Relaxed structures from a DFT study of trisilylamine adsorbed on bare α-Al2O3(0001)

They can include metastable forms and reference structures, such as a clean host or a free molecule. Learned potentials proposed many of the starting structures, and made any amorphous part.

A slab (Al56H9NO84Si3), relaxed in r2SCAN+rVV10 with the first 35 atoms held:
153
Lattice="12.5758 0 0 -6.2879 10.891 0 0 0 28" pbc="T T F"
Al 0.001 0 5
Al 8.085 1.556 5
Al 3.594 3.112 5
Al -0.897 4.668 5
Al 7.187 6.224 5
Al 2.696 7.78 5
Al -1.796 9.335 5
O 11.002 0.59 5.137
O 1.299 1.069 5.137
O 3.871 1.453 5.137
O 6.511 2.146 5.137
O 9.383 2.625 5.137
O -0.621 3.009 5.137
O 2.019 3.702 5.137
O 4.892 4.181 5.137
O 7.464 4.565 5.137
O -2.472 5.258 5.137
O 0.401 5.737 5.137
O 2.972 6.121 5.137
O 5.612 6.814 5.137
O -4.091 7.293 5.137
O -1.519 7.677 5.137
O 1.121 8.369 5.137
O 3.994 8.848 5.137
O 6.565 9.233 5.137
O -3.37 9.925 5.137
O -0.498 10.404 5.137
O 2.074 10.789 5.137
Al 5.391 1.038 6.002
Al 0.899 2.594 6.002
Al 8.984 4.149 6.002
Al 4.492 5.705 6.002
Al 0.001 7.261 6.002
Al -4.49 8.817 6.002
Al 3.594 10.373 6.002
Al 2.695 0.519 6.285
Al 10.781 2.072 6.284
Al 6.29 3.632 6.285
Al 1.8 5.186 6.282
Al -2.697 6.743 6.279
Al 5.391 8.297 6.286
Al 0.9 9.855 6.281
O 4.279 0.066 7.282
O 6.794 0.561 7.284
O 9.596 0.931 7.284
O -0.214 1.618 7.278
O 2.302 2.123 7.29
O 5.11 2.494 7.286
O 7.871 3.168 7.285
O 10.377 3.67 7.274
O 0.615 4.047 7.286
O 3.384 4.728 7.282
O 5.892 5.219 7.288
O 8.693 5.6 7.281
O -1.122 6.288 7.27
O 1.399 6.787 7.275
O 4.203 7.154 7.283
O 6.978 7.842 7.273
O -3.087 8.341 7.279
O -0.291 8.717 7.281
O 2.478 9.396 7.279
O 4.998 9.895 7.284
O -4.775 10.267 7.277
Al 0.009 0 8.178
Al 8.09 1.552 8.182
Al 3.603 3.116 8.171
Al -0.913 4.663 8.156
Al 7.185 6.226 8.173
Al 2.695 7.779 8.168
Al -1.803 9.342 8.177
Al 5.399 1.038 8.584
Al 0.898 2.59 8.606
Al 8.974 4.143 8.585
Al 4.505 5.705 8.62
Al -0.015 7.281 8.56
Al -4.49 8.813 8.579
Al 3.603 10.366 8.584
O 0.182 5.657 9.428
O 5.816 6.708 9.444
O 8.382 0.094 9.481
O 11.182 0.472 9.482
O 1.118 0.961 9.455
O 3.889 1.663 9.467
O 6.684 2.029 9.493
O 9.204 2.528 9.489
O -0.625 3.224 9.453
O 2.229 3.628 9.492
O 4.68 4.092 9.532
O 7.474 4.761 9.48
O -2.308 5.136 9.478
O 2.964 6.298 9.466
O 8.309 7.201 9.48
O -1.508 7.884 9.475
O 1.291 8.237 9.479
O 3.809 8.738 9.467
O 6.586 9.431 9.483
O -3.194 9.811 9.475
O -0.675 10.309 9.483
Al 1.71 5.212 10.322
Al 2.691 0.525 10.458
Al 10.805 2.067 10.485
Al 6.282 3.645 10.509
Al -2.695 6.736 10.474
Al 5.395 8.271 10.467
Al 0.917 9.836 10.475
Al -0.901 4.644 10.738
Al 7.175 6.209 10.749
Al 0.011 0.011 10.764
Al 8.098 1.551 10.764
Al 3.613 3.099 10.755
Al 2.733 7.733 10.755
Al -1.79 9.329 10.758
O 0.669 4.242 11.516
O 6.989 0.427 11.629
O 9.621 1.125 11.625
O -0.364 1.546 11.618
O 2.462 2.009 11.563
O 5.117 2.673 11.638
O 7.692 3.071 11.636
O -2.003 3.554 11.641
O 6.055 5.117 11.606
O 8.71 5.803 11.616
O -1.277 6.177 11.606
O 1.593 6.61 11.588
O 4.241 7.3 11.564
O 6.787 7.73 11.632
O -2.909 8.22 11.621
O -0.265 8.905 11.62
O 2.312 9.263 11.619
O 5.178 9.772 11.617
O -4.755 10.473 11.621
O -2.192 10.857 11.616
Al 5.411 1.014 11.739
Al 8.989 4.144 11.746
Al 0.024 7.246 11.723
Al -4.49 8.806 11.722
Al 3.599 10.351 11.753
Al 0.914 2.61 12.025
O 3.285 4.536 12.058
Al 4.667 5.822 12.329
Si 2.774 4.304 13.64
N 1.446 3.022 13.863
H 4.487 5.813 13.918
H 3.45 1.226 14.132
H -0.574 4.764 14.068
H 2.098 5.491 14.187
H 1.145 0.425 14.291
H 3.812 3.684 14.481
Si 2.088 1.517 14.61
Si 0.104 3.701 14.834
H -0.812 2.573 15.124
H 2.108 1.747 16.077
H 0.649 4.232 16.105
